Relaxed surfaces of LaI2 (I4/mmm)

Miller indices refer to the conventional cell with roughly a = 3.9 Å, c = 13.9 Å. A slab's termination, or an adsorbate's site, needn't be the most stable one. Unless it was free, the lattice is the bulk crystal's, which may come from another functional.

A (001) slab (4 I and 2 La atoms), relaxed in r2SCAN+rVV10:
6
Lattice="3.9337 0 0 0 3.9337 0 0 0 26.4387" pbc="T T F"
I 0 0 7.803
La 1.967 1.967 9.706
I 0 0 11.601
I 1.967 1.967 14.838
La 0 0 16.732
I 1.967 1.967 18.635
